Relaxed structures from a DFT study of these cases:
- the reaction C3H9Si* + H2 → C3H10Si + H* at a full inhibitor layer of hexamethyldisilazane (bound by SiMe3(NHSiMe3) + H* → SiC3H9* + SiC3H11N; 2.7 per nm²) on amorphous Al2O3 with 7.2 OH per nm²
- the reaction C3H9OSi* + H2 → C3H10OSi + H* at a full inhibitor layer of hexamethyldisilazane (bound by SiMe3(NHSiMe3) + H* → SiC3H9* + SiC3H11N; 2.7 per nm²) on amorphous Al2O3 with 7.2 OH per nm²
- H2 adsorbed on a full inhibitor layer of hexamethyldisilazane (bound by SiMe3(NHSiMe3) + H* → SiC3H9* + SiC3H11N; 2.7 per nm²) on amorphous Al2O3 with 7.2 OH per nm²

They can include metastable forms and reference structures, such as a clean host or a free molecule. Learned potentials proposed many of the starting structures, and made any amorphous part.

A slab (Al36C9H38O61Si3), relaxed in r2SCAN+rVV10 with the first 52 atoms held:
147
Lattice="10.3634 0 0 -0.0736 10.699 0 0 0 30" pbc="T T F"
H 0.559 4.656 6
H 9.607 0.713 6.199
H 5.632 10.403 6.731
O 0.467 5.129 6.829
O 9.748 10.666 6.761
H 9.216 6.821 7.071
O 5.081 10.394 7.52
H 5.85 3.325 7.611
H 1.074 0.032 7.696
O 8.667 6.339 7.703
O 9.895 2.857 7.856
O 7.309 9.059 7.923
O 7.394 1.112 8.008
O 5.21 2.731 8.013
O 2.407 3.369 8.13
Al 9.449 4.684 8.081
Al 1.776 5.05 8.104
O 2.843 6.349 8.106
Al 8.641 10.293 8.097
O 1.708 0.529 8.281
Al 1.059 2.227 8.485
Al 5.694 1.061 8.626
O 7.882 4.029 8.639
O 9.609 8.793 8.656
Al 8.473 2.212 8.85
Al 5.698 9.097 8.78
Al 8.071 7.672 8.858
O 3.776 9.044 9.201
Al 3.864 3.176 9.336
O 0.419 4.942 9.326
O 9.387 0.712 9.424
Al 3.141 7.388 9.432
O 4.031 1.361 9.509
O 6.329 7.542 9.528
Al 2.936 10.63 9.5
O 5.972 10.427 9.972
Al 6.879 4.149 10.114
O 0.801 2.328 10.245
O 5.134 4.168 10.174
Al 10.305 8.272 10.16
O 1.593 7.613 10.329
O 9.011 7.104 10.36
O 7.605 2.534 10.503
O 2.728 4.054 10.619
Al 0.226 0.58 10.739
O 4.096 6.629 10.674
Al 0.954 4.024 10.781
O 1.936 10.629 10.955
O 7.274 5.504 11.122
Al 5.875 6.843 11.183
O 9.971 9.604 11.252
Al 4.009 4.947 11.604
Al 5.879 10.114 11.637
Al 8.893 5.923 11.71
O 10.069 4.546 11.965
Al 8.003 1.813 12.091
Al 1.99 7.28 12.079
O 9.727 1.319 12.205
O 6.369 8.451 12.201
O 4.38 10.545 12.484
O 6.87 0.547 12.584
O 2.47 5.651 12.556
O 5.236 5.974 12.618
O 0.282 7.436 12.678
Al 2.545 10.398 12.692
O 4.495 3.601 12.787
Al 10.095 9.14 12.903
O 2.741 8.533 13.068
O 7.601 3.116 13.171
O 2.292 1.445 13.28
O 8.627 5.92 13.52
O 0.879 10.243 13.537
Al 0.363 1.228 13.724
Al 3.503 2.55 13.766
Al 6.008 3.351 13.791
Al 9.702 4.335 13.846
Al 7.073 8.519 13.884
Al 5.362 0.238 14.021
O 8.821 8.61 13.962
Al 2.256 5.398 14.286
Al 5.144 6.159 14.32
O 0.237 2.884 14.406
O 5.057 1.916 14.472
Al 9.958 7.046 14.459
O 0.557 5.517 14.557
H 1.601 3.336 14.793
O 2.578 3.713 14.768
O 6.499 7.153 14.811
O 6.614 10 14.802
O 9.376 0.867 14.931
O 6.031 4.726 14.92
O 3.497 6.551 14.859
Al 2.861 8.344 14.942
O 3.866 10.01 14.87
Al 7.651 5.626 15.11
O 1.007 8.043 15.196
O 8.628 4.133 15.353
Al 8.015 10.675 15.709
Al 9.212 2.506 15.821
H 3.826 10.174 15.827
O 8.865 6.747 15.946
H 2.202 1.137 16.005
H 0.864 8.22 16.135
H 8.578 7.588 16.358
O 7.616 1.557 16.475
H 1.02 0.013 16.663
O 3.112 8.516 16.684
O 8.445 9.398 16.815
C 1.798 0.733 16.939
H 4.51 1.72 16.955
O 10.051 2.554 17.329
H 2.447 3.992 17.259
H 5.146 0.125 17.423
H 2.597 0.178 17.428
H 6.235 4.218 17.404
H 4.157 5.625 17.404
C 5.085 1.183 17.708
H 1.014 6.369 17.674
H 8.834 9.621 17.661
Si 6.8 1.874 17.904
Si 1.07 2.074 18.021
H 5.342 6.818 17.954
Si 3.076 7.756 18.117
C 2.235 3.519 18.219
C 6.806 3.708 18.183
H 7.829 4.095 18.187
C 4.353 6.393 18.155
C 1.34 7.104 18.416
H 0.62 7.932 18.402
H 4.533 1.218 18.651
H 3.19 3.227 18.662
H 1.786 4.274 18.868
H 6.346 3.956 19.143
H 4.398 5.895 19.127
H 7.452 10.59 19.209
C 7.599 0.976 19.325
H 8.647 1.252 19.43
H 1.248 6.633 19.399
H 4.49 9.353 19.399
C 3.478 8.953 19.498
H 2.784 9.796 19.523
H 0.312 0.384 19.727
C 0.819 1.352 19.732
H 1.796 1.201 20.202
H 7.089 1.233 20.257
H 0.251 2.024 20.38
H 3.417 8.449 20.467

A slab (Al36C9H40O61Si3), relaxed in r2SCAN+rVV10 with the first 52 atoms held:
149
Lattice="10.3634 0 0 -0.0736 10.699 0 0 0 30" pbc="T T F"
H 0.559 4.656 6
H 9.607 0.713 6.199
H 5.632 10.403 6.731
O 0.467 5.129 6.829
O 9.748 10.666 6.761
H 9.216 6.821 7.071
O 5.081 10.394 7.52
H 5.85 3.325 7.611
H 1.074 0.032 7.696
O 8.667 6.339 7.703
O 9.895 2.857 7.856
O 7.309 9.059 7.923
O 7.394 1.112 8.008
O 5.21 2.731 8.013
O 2.407 3.369 8.13
Al 9.449 4.684 8.081
Al 1.776 5.05 8.104
O 2.843 6.349 8.106
Al 8.641 10.293 8.097
O 1.708 0.529 8.281
Al 1.059 2.227 8.485
Al 5.694 1.061 8.626
O 7.882 4.029 8.639
O 9.609 8.793 8.656
Al 8.473 2.212 8.85
Al 5.698 9.097 8.78
Al 8.071 7.672 8.858
O 3.776 9.044 9.201
Al 3.864 3.176 9.336
O 0.419 4.942 9.326
O 9.387 0.712 9.424
Al 3.141 7.388 9.432
O 4.031 1.361 9.509
O 6.329 7.542 9.528
Al 2.936 10.63 9.5
O 5.972 10.427 9.972
Al 6.879 4.149 10.114
O 0.801 2.328 10.245
O 5.134 4.168 10.174
Al 10.305 8.272 10.16
O 1.593 7.613 10.329
O 9.011 7.104 10.36
O 7.605 2.534 10.503
O 2.728 4.054 10.619
Al 0.226 0.58 10.739
O 4.096 6.629 10.674
Al 0.954 4.024 10.781
O 1.936 10.629 10.955
O 7.274 5.504 11.122
Al 5.875 6.843 11.183
O 9.971 9.604 11.252
Al 4.009 4.947 11.604
Al 5.881 10.115 11.638
Al 8.894 5.924 11.711
O 10.071 4.549 11.964
Al 8.004 1.814 12.091
Al 1.989 7.279 12.081
O 9.727 1.319 12.198
O 6.369 8.449 12.198
O 4.381 10.542 12.487
O 6.871 0.549 12.584
O 2.474 5.654 12.563
O 5.234 5.977 12.622
O 0.279 7.432 12.677
Al 2.546 10.397 12.69
O 4.496 3.6 12.784
Al 10.096 9.137 12.904
O 2.738 8.534 13.071
O 7.603 3.119 13.17
O 2.294 1.443 13.284
O 8.625 5.915 13.524
O 0.882 10.242 13.533
Al 0.367 1.228 13.712
Al 3.505 2.55 13.765
Al 6.009 3.353 13.788
Al 9.702 4.334 13.846
Al 7.07 8.513 13.88
Al 5.364 0.238 14.022
O 8.819 8.607 13.959
Al 2.257 5.403 14.294
Al 5.14 6.162 14.326
O 0.231 2.881 14.39
O 5.06 1.919 14.469
Al 9.952 7.043 14.461
O 0.557 5.519 14.562
H 1.619 3.339 14.813
O 2.585 3.716 14.767
O 6.5 7.151 14.813
O 6.612 9.992 14.797
O 9.384 0.85 14.911
O 6.027 4.725 14.922
O 3.491 6.571 14.868
Al 2.845 8.359 14.946
O 3.858 10.026 14.878
Al 7.65 5.615 15.115
O 0.99 8.051 15.193
O 8.631 4.122 15.36
Al 8.032 10.652 15.693
Al 9.233 2.485 15.802
H 3.835 10.165 15.84
O 8.862 6.739 15.949
H 0.825 8.311 16.108
H 8.571 7.583 16.358
O 7.629 1.527 16.465
O 3.048 8.591 16.698
H 4.546 1.589 16.848
O 8.452 9.37 16.795
O 10.141 2.466 17.252
H 2.899 3.056 17.335
H 4.171 5.612 17.287
H 6.169 4.135 17.449
H 5.133 0.022 17.46
H 2.019 4.562 17.566
H 5.391 6.862 17.594
H 8.862 9.585 17.635
C 5.072 1.096 17.666
H 0.998 6.562 17.765
Si 6.786 1.795 17.888
C 2.285 3.616 18.041
C 4.457 6.42 17.961
Si 3.176 7.778 18.103
C 6.774 3.623 18.201
H 7.788 4.03 18.171
H 1.745 0.421 18.369
Si 0.746 2.674 18.524
H 4.474 1.208 18.574
C 1.473 7.136 18.566
H 8.682 6.896 18.819
H 0.821 7.986 18.798
H 2.907 3.849 18.91
H 4.67 5.974 18.936
C 1.279 0.999 19.173
H 6.349 3.853 19.181
H 8.029 6.992 19.163
H 7.356 10.476 19.172
C 7.599 0.852 19.279
H 8.673 1.034 19.313
H 4.801 9.207 19.327
H 9.947 4.629 19.505
H 1.494 6.497 19.453
C 3.767 8.89 19.484
H 0.448 0.408 19.568
H 3.151 9.783 19.595
C 10.24 3.641 19.871
H 2.013 1.099 19.977
H 7.179 1.152 20.243
H 9.338 3.142 20.232
H 3.735 8.344 20.432
H 0.536 3.792 20.73

A slab (Al36C9H40O61Si3), relaxed in r2SCAN+rVV10 with the first 52 atoms held:
149
Lattice="10.3634 0 0 -0.0736 10.699 0 0 0 30" pbc="T T F"
H 0.559 4.656 6
H 9.607 0.713 6.199
H 5.632 10.403 6.731
O 0.467 5.129 6.829
O 9.748 10.666 6.761
H 9.216 6.821 7.071
O 5.081 10.394 7.52
H 5.85 3.325 7.611
H 1.074 0.032 7.696
O 8.667 6.339 7.703
O 9.895 2.857 7.856
O 7.309 9.059 7.923
O 7.394 1.112 8.008
O 5.21 2.731 8.013
O 2.407 3.369 8.13
Al 9.449 4.684 8.081
Al 1.776 5.05 8.104
O 2.843 6.349 8.106
Al 8.641 10.293 8.097
O 1.708 0.529 8.281
Al 1.059 2.227 8.485
Al 5.694 1.061 8.626
O 7.882 4.029 8.639
O 9.609 8.793 8.656
Al 8.473 2.212 8.85
Al 5.698 9.097 8.78
Al 8.071 7.672 8.858
O 3.776 9.044 9.201
Al 3.864 3.176 9.336
O 0.419 4.942 9.326
O 9.387 0.712 9.424
Al 3.141 7.388 9.432
O 4.031 1.361 9.509
O 6.329 7.542 9.528
Al 2.936 10.63 9.5
O 5.972 10.427 9.972
Al 6.879 4.149 10.114
O 0.801 2.328 10.245
O 5.134 4.168 10.174
Al 10.305 8.272 10.16
O 1.593 7.613 10.329
O 9.011 7.104 10.36
O 7.605 2.534 10.503
O 2.728 4.054 10.619
Al 0.226 0.58 10.739
O 4.096 6.629 10.674
Al 0.954 4.024 10.781
O 1.936 10.629 10.955
O 7.274 5.504 11.122
Al 5.875 6.843 11.183
O 9.971 9.604 11.252
Al 4.009 4.947 11.604
Al 5.877 10.115 11.639
Al 8.894 5.924 11.709
O 10.07 4.547 11.965
Al 8.002 1.812 12.091
Al 1.99 7.28 12.081
O 9.728 1.323 12.2
O 6.368 8.45 12.199
O 4.378 10.537 12.493
O 6.87 0.546 12.583
O 2.471 5.651 12.558
O 5.236 5.973 12.618
O 0.28 7.436 12.676
Al 2.541 10.395 12.693
O 4.493 3.6 12.79
Al 10.095 9.14 12.904
O 2.737 8.531 13.076
O 7.597 3.114 13.172
O 2.291 1.444 13.28
O 8.628 5.922 13.519
O 0.876 10.247 13.537
Al 0.362 1.233 13.719
Al 3.502 2.549 13.768
Al 6.005 3.347 13.793
Al 9.707 4.341 13.845
Al 7.072 8.517 13.879
Al 5.357 0.231 14.029
O 8.82 8.611 13.961
Al 2.258 5.395 14.288
Al 5.143 6.156 14.319
O 0.239 2.888 14.407
O 5.053 1.912 14.473
Al 9.957 7.048 14.457
O 0.56 5.521 14.559
H 1.601 3.335 14.797
O 2.579 3.711 14.774
O 6.499 7.15 14.805
O 6.615 9.996 14.798
O 9.363 0.879 14.91
O 6.029 4.724 14.922
O 3.497 6.549 14.862
O 3.864 9.999 14.889
Al 2.855 8.338 14.956
Al 7.648 5.627 15.106
O 0.997 8.052 15.192
O 8.628 4.138 15.347
Al 8.015 10.683 15.698
Al 9.196 2.506 15.806
H 3.812 10.18 15.842
O 8.864 6.745 15.943
H 2.2 1.17 16.036
H 0.828 8.269 16.118
O 7.583 1.562 16.447
H 8.589 7.585 16.363
H 1.03 0.014 16.666
O 3.092 8.491 16.705
O 8.528 9.428 16.798
C 1.792 0.745 16.959
H 4.461 1.959 16.992
O 10.005 2.521 17.327
H 2.366 4.002 17.307
H 5.559 8.745 17.343
H 4.999 0.315 17.407
H 6.34 4.294 17.44
H 6.292 8.844 17.439
H 2.595 0.202 17.455
H 4.036 5.615 17.462
H 0.866 6.401 17.641
C 5.024 1.366 17.712
H 8.821 9.673 17.676
Si 6.79 1.918 17.883
Si 1.018 2.061 18.041
Si 2.943 7.75 18.144
C 6.906 3.745 18.197
H 7.943 4.088 18.191
C 2.127 3.541 18.267
C 4.144 6.322 18.288
H 5.173 6.689 18.282
H 0.473 8 18.287
C 1.173 7.159 18.367
H 4.509 1.418 18.676
H 3.068 3.3 18.763
H 1.615 4.293 18.872
H 7.248 10.557 19.15
H 6.469 3.991 19.168
H 3.995 5.763 19.215
C 7.535 0.924 19.27
H 8.612 1.069 19.331
H 1.027 6.731 19.363
H 4.315 9.385 19.425
C 3.312 8.961 19.522
H 2.598 9.787 19.535
H 0.283 0.332 19.722
C 0.746 1.322 19.743
H 1.713 1.213 20.243
H 7.102 1.229 20.226
H 0.128 1.969 20.371
H 3.257 8.464 20.494

A slab (Al36C9H38O61Si3), relaxed in r2SCAN+rVV10 with the first 52 atoms held:
147
Lattice="10.3634 0 0 -0.0736 10.699 0 0 0 30" pbc="T T F"
H 0.559 4.656 6
H 9.607 0.713 6.199
H 5.632 10.403 6.731
O 0.467 5.129 6.829
O 9.748 10.666 6.761
H 9.216 6.821 7.071
O 5.081 10.394 7.52
H 5.85 3.325 7.611
H 1.074 0.032 7.696
O 8.667 6.339 7.703
O 9.895 2.857 7.856
O 7.309 9.059 7.923
O 7.394 1.112 8.008
O 5.21 2.731 8.013
O 2.407 3.369 8.13
Al 9.449 4.684 8.081
Al 1.776 5.05 8.104
O 2.843 6.349 8.106
Al 8.641 10.293 8.097
O 1.708 0.529 8.281
Al 1.059 2.227 8.485
Al 5.694 1.061 8.626
O 7.882 4.029 8.639
O 9.609 8.793 8.656
Al 8.473 2.212 8.85
Al 5.698 9.097 8.78
Al 8.071 7.672 8.858
O 3.776 9.044 9.201
Al 3.864 3.176 9.336
O 0.419 4.942 9.326
O 9.387 0.712 9.424
Al 3.141 7.388 9.432
O 4.031 1.361 9.509
O 6.329 7.542 9.528
Al 2.936 10.63 9.5
O 5.972 10.427 9.972
Al 6.879 4.149 10.114
O 0.801 2.328 10.245
O 5.134 4.168 10.174
Al 10.305 8.272 10.16
O 1.593 7.613 10.329
O 9.011 7.104 10.36
O 7.605 2.534 10.503
O 2.728 4.054 10.619
Al 0.226 0.58 10.739
O 4.096 6.629 10.674
Al 0.954 4.024 10.781
O 1.936 10.629 10.955
O 7.274 5.504 11.122
Al 5.875 6.843 11.183
O 9.971 9.604 11.252
Al 4.009 4.947 11.604
Al 5.881 10.114 11.637
Al 8.893 5.924 11.71
O 10.069 4.546 11.965
Al 8.003 1.813 12.091
Al 1.988 7.279 12.079
O 9.727 1.32 12.204
O 6.369 8.45 12.2
O 4.38 10.544 12.481
O 6.871 0.548 12.583
O 2.469 5.651 12.555
O 5.236 5.974 12.619
O 0.28 7.437 12.68
Al 2.545 10.398 12.695
O 4.494 3.602 12.788
Al 10.093 9.142 12.904
O 2.741 8.531 13.068
O 7.6 3.117 13.172
O 2.289 1.448 13.277
O 8.626 5.921 13.521
O 0.879 10.243 13.539
Al 0.362 1.229 13.722
Al 3.501 2.551 13.765
Al 6.007 3.351 13.792
Al 9.701 4.336 13.847
Al 7.07 8.518 13.882
Al 5.358 0.239 14.018
O 8.819 8.614 13.964
Al 2.255 5.398 14.286
Al 5.143 6.157 14.321
O 0.233 2.883 14.408
O 5.055 1.917 14.471
Al 9.958 7.046 14.46
O 0.557 5.517 14.558
H 1.601 3.336 14.796
O 2.577 3.713 14.769
O 6.498 7.152 14.811
O 6.605 9.997 14.799
O 9.37 0.866 14.925
O 6.03 4.725 14.923
O 3.496 6.551 14.858
Al 2.86 8.344 14.939
O 3.845 10.025 14.86
Al 7.65 5.626 15.11
O 1.007 8.043 15.198
O 8.626 4.134 15.353
Al 8.01 10.673 15.703
Al 9.206 2.503 15.816
H 3.788 10.206 15.813
O 8.865 6.748 15.946
H 2.202 1.157 16.012
H 0.859 8.228 16.134
H 8.578 7.589 16.359
O 7.605 1.556 16.464
H 1.031 0.018 16.667
O 3.122 8.52 16.679
O 8.448 9.399 16.809
C 1.802 0.744 16.944
H 4.496 1.813 16.974
O 10.037 2.541 17.328
H 2.425 4.005 17.274
H 2.606 0.196 17.433
H 5.092 0.192 17.403
H 6.291 4.239 17.446
H 4.16 5.635 17.397
C 5.066 1.245 17.709
H 1.012 6.396 17.693
H 8.766 9.624 17.684
Si 6.803 1.876 17.901
Si 1.057 2.076 18.026
H 5.346 6.809 17.98
Si 3.085 7.769 18.116
C 2.2 3.536 18.233
C 6.86 3.705 18.21
H 7.89 4.071 18.21
C 4.35 6.392 18.16
C 1.344 7.136 18.426
H 0.632 7.971 18.401
H 4.528 1.277 18.66
H 3.149 3.262 18.699
H 1.727 4.29 18.866
H 4.373 5.882 19.126
H 6.413 3.946 19.177
H 7.327 10.543 19.189
C 7.584 0.918 19.294
H 8.657 1.094 19.345
H 1.248 6.679 19.414
H 4.518 9.372 19.37
C 3.508 8.971 19.487
H 2.814 9.814 19.52
H 0.337 0.359 19.722
C 0.804 1.347 19.735
H 1.777 1.235 20.224
H 7.151 1.223 20.25
H 0.197 1.997 20.37
H 3.464 8.472 20.459

A slab (Al36C6H30O60Si2), relaxed in r2SCAN+rVV10 with the first 52 atoms held:
134
Lattice="10.3634 0 0 -0.0736 10.699 0 0 0 30" pbc="T T F"
H 0.559 4.656 6
H 9.607 0.713 6.199
H 5.632 10.403 6.731
O 0.467 5.129 6.829
O 9.748 10.666 6.761
H 9.216 6.821 7.071
O 5.081 10.394 7.52
H 5.85 3.325 7.611
H 1.074 0.032 7.696
O 8.667 6.339 7.703
O 9.895 2.857 7.856
O 7.309 9.059 7.923
O 7.394 1.112 8.008
O 5.21 2.731 8.013
O 2.407 3.369 8.13
Al 9.449 4.684 8.081
Al 1.776 5.05 8.104
O 2.843 6.349 8.106
Al 8.641 10.293 8.097
O 1.708 0.529 8.281
Al 1.059 2.227 8.485
Al 5.694 1.061 8.626
O 7.882 4.029 8.639
O 9.609 8.793 8.656
Al 8.473 2.212 8.85
Al 5.698 9.097 8.78
Al 8.071 7.672 8.858
O 3.776 9.044 9.201
Al 3.864 3.176 9.336
O 0.419 4.942 9.326
O 9.387 0.712 9.424
Al 3.141 7.388 9.432
O 4.031 1.361 9.509
O 6.329 7.542 9.528
Al 2.936 10.63 9.5
O 5.972 10.427 9.972
Al 6.879 4.149 10.114
O 0.801 2.328 10.245
O 5.134 4.168 10.174
Al 10.305 8.272 10.16
O 1.593 7.613 10.329
O 9.011 7.104 10.36
O 7.605 2.534 10.503
O 2.728 4.054 10.619
Al 0.226 0.58 10.739
O 4.096 6.629 10.674
Al 0.954 4.024 10.781
O 1.936 10.629 10.955
O 7.274 5.504 11.122
Al 5.875 6.843 11.183
O 9.971 9.604 11.252
Al 4.009 4.947 11.604
Al 8.889 5.929 11.726
Al 5.932 10.114 11.669
O 10.092 4.556 11.971
Al 1.944 7.226 12.04
Al 8.022 1.81 12.089
O 9.763 1.325 12.209
O 6.441 8.432 12.188
O 7.023 0.47 12.55
O 2.49 5.648 12.597
O 5.235 5.976 12.632
Al 2.539 10.387 12.649
O 4.417 10.52 12.593
O 0.268 7.435 12.687
O 4.498 3.571 12.774
O 2.738 8.548 12.854
Al 10.052 9.135 12.888
O 7.587 3.091 13.186
O 2.294 1.396 13.295
O 8.68 5.914 13.535
O 0.867 10.201 13.574
Al 0.36 1.214 13.727
Al 3.513 2.52 13.743
Al 6.001 3.373 13.808
Al 9.741 4.361 13.856
Al 7.068 8.517 13.915
O 8.848 8.638 14.029
Al 5.229 0.154 14.2
H 4.792 8.135 14.155
Al 2.299 5.327 14.33
Al 5.192 6.317 14.336
O 0.253 2.878 14.397
O 5.031 1.883 14.502
Al 10.065 7.068 14.521
O 0.611 5.525 14.588
Al 3.159 8.208 14.566
H 1.584 3.276 14.767
O 2.577 3.636 14.769
O 6.046 4.77 14.9
O 6.677 7.118 14.89
O 6.575 10.004 14.851
O 9.403 0.86 14.964
O 3.486 6.439 15.002
Al 7.707 5.624 15.118
H 1.042 9.034 15.105
O 3.659 9.961 15.071
O 1.317 8.102 15.179
O 8.669 4.131 15.359
Al 8.002 10.696 15.722
Al 9.233 2.509 15.823
H 3.161 10.443 15.751
O 8.998 6.732 15.982
H 2.187 1.17 16.111
H 8.661 7.561 16.374
O 7.628 1.599 16.474
H 0.999 10.695 16.843
O 8.401 9.441 16.856
H 4.508 1.785 17.008
C 1.845 0.739 17.06
H 2.669 3.883 17.217
O 10.094 2.552 17.323
H 6.172 4.268 17.308
H 5.157 0.191 17.458
H 2.681 0.256 17.57
H 8.959 9.641 17.609
C 5.104 1.247 17.746
Si 6.815 1.963 17.894
Si 1.098 2.145 18.073
C 6.764 3.809 18.104
H 7.771 4.234 18.091
C 2.264 3.6 18.19
H 1.719 4.463 18.584
H 4.583 1.295 18.706
H 3.104 3.403 18.859
H 6.302 4.067 19.061
H 7.65 0.065 19.251
C 7.644 1.154 19.347
H 8.668 1.503 19.454
H 0.277 0.556 19.834
C 0.84 1.491 19.807
H 1.816 1.298 20.262
H 7.106 1.398 20.267
H 0.322 2.212 20.445

A slab (Al36C9H40O61Si3), relaxed in r2SCAN+rVV10 with the first 52 atoms held:
149
Lattice="10.3634 0 0 -0.0736 10.699 0 0 0 30" pbc="T T F"
H 0.559 4.656 6
H 9.607 0.713 6.199
H 5.632 10.403 6.731
O 0.467 5.129 6.829
O 9.748 10.666 6.761
H 9.216 6.821 7.071
O 5.081 10.394 7.52
H 5.85 3.325 7.611
H 1.074 0.032 7.696
O 8.667 6.339 7.703
O 9.895 2.857 7.856
O 7.309 9.059 7.923
O 7.394 1.112 8.008
O 5.21 2.731 8.013
O 2.407 3.369 8.13
Al 9.449 4.684 8.081
Al 1.776 5.05 8.104
O 2.843 6.349 8.106
Al 8.641 10.293 8.097
O 1.708 0.529 8.281
Al 1.059 2.227 8.485
Al 5.694 1.061 8.626
O 7.882 4.029 8.639
O 9.609 8.793 8.656
Al 8.473 2.212 8.85
Al 5.698 9.097 8.78
Al 8.071 7.672 8.858
O 3.776 9.044 9.201
Al 3.864 3.176 9.336
O 0.419 4.942 9.326
O 9.387 0.712 9.424
Al 3.141 7.388 9.432
O 4.031 1.361 9.509
O 6.329 7.542 9.528
Al 2.936 10.63 9.5
O 5.972 10.427 9.972
Al 6.879 4.149 10.114
O 0.801 2.328 10.245
O 5.134 4.168 10.174
Al 10.305 8.272 10.16
O 1.593 7.613 10.329
O 9.011 7.104 10.36
O 7.605 2.534 10.503
O 2.728 4.054 10.619
Al 0.226 0.58 10.739
O 4.096 6.629 10.674
Al 0.954 4.024 10.781
O 1.936 10.629 10.955
O 7.274 5.504 11.122
Al 5.875 6.843 11.183
O 9.971 9.604 11.252
Al 4.009 4.947 11.604
Al 5.878 10.115 11.638
Al 8.894 5.923 11.71
O 10.068 4.545 11.964
Al 8.005 1.813 12.091
Al 1.99 7.279 12.079
O 9.728 1.318 12.207
O 6.369 8.452 12.203
O 4.38 10.546 12.489
O 6.87 0.549 12.584
O 2.47 5.651 12.556
O 5.236 5.974 12.617
O 0.281 7.434 12.676
Al 2.544 10.396 12.69
O 4.497 3.597 12.785
Al 10.096 9.138 12.903
O 2.74 8.533 13.069
O 7.606 3.117 13.171
O 2.296 1.44 13.286
O 8.625 5.918 13.521
O 0.88 10.241 13.536
Al 0.366 1.227 13.727
Al 3.507 2.549 13.769
Al 6.011 3.35 13.788
Al 9.698 4.332 13.845
Al 7.075 8.52 13.885
Al 5.367 0.235 14.025
O 8.823 8.608 13.962
Al 2.255 5.396 14.286
Al 5.144 6.16 14.319
O 0.24 2.885 14.404
O 5.061 1.916 14.476
Al 9.958 7.043 14.458
O 0.555 5.514 14.555
H 1.599 3.335 14.788
O 2.578 3.712 14.765
O 6.499 7.155 14.812
O 6.626 10.004 14.804
O 9.387 0.869 14.941
O 6.032 4.727 14.914
O 3.497 6.549 14.857
Al 2.862 8.341 14.944
O 3.887 9.992 14.882
Al 7.65 5.624 15.111
O 1.007 8.039 15.193
O 8.627 4.131 15.356
Al 8.026 10.675 15.715
Al 9.224 2.51 15.832
H 3.869 10.134 15.843
O 8.865 6.745 15.945
H 2.152 1.054 15.992
H 0.87 8.204 16.135
H 8.578 7.586 16.358
O 7.636 1.552 16.491
O 3.101 8.507 16.69
H 0.889 10.661 16.689
O 8.449 9.395 16.822
C 1.756 0.673 16.941
H 4.534 1.452 16.917
H 2.555 3.887 17.238
O 10.084 2.584 17.329
H 5.968 4.093 17.3
H 2.555 0.11 17.422
H 4.171 5.625 17.395
H 5.213 10.626 17.451
H 1.039 6.268 17.608
H 8.883 9.616 17.647
C 5.133 0.984 17.699
Si 6.771 1.844 17.897
Si 1.085 2.045 18.018
H 5.332 6.831 17.962
C 6.595 3.678 18.09
H 7.574 4.164 18.055
Si 3.044 7.723 18.11
C 2.325 3.429 18.201
C 4.349 6.389 18.154
H 0.568 7.809 18.334
C 1.323 7.013 18.358
H 4.555 1.009 18.626
H 3.266 3.079 18.634
H 1.932 4.21 18.855
H 6.135 3.929 19.049
H 4.395 5.883 19.121
H 7.735 0.025 19.295
H 9.641 4.343 19.311
H 1.229 6.534 19.336
C 7.632 1.111 19.373
H 8.617 1.55 19.509
C 3.376 8.899 19.525
H 4.386 9.314 19.475
H 2.669 9.731 19.541
H 0.239 0.409 19.732
C 0.814 1.338 19.732
H 9.509 4.673 19.965
H 1.788 1.118 20.181
H 7.045 1.313 20.273
H 0.308 2.045 20.393
H 3.284 8.373 20.48
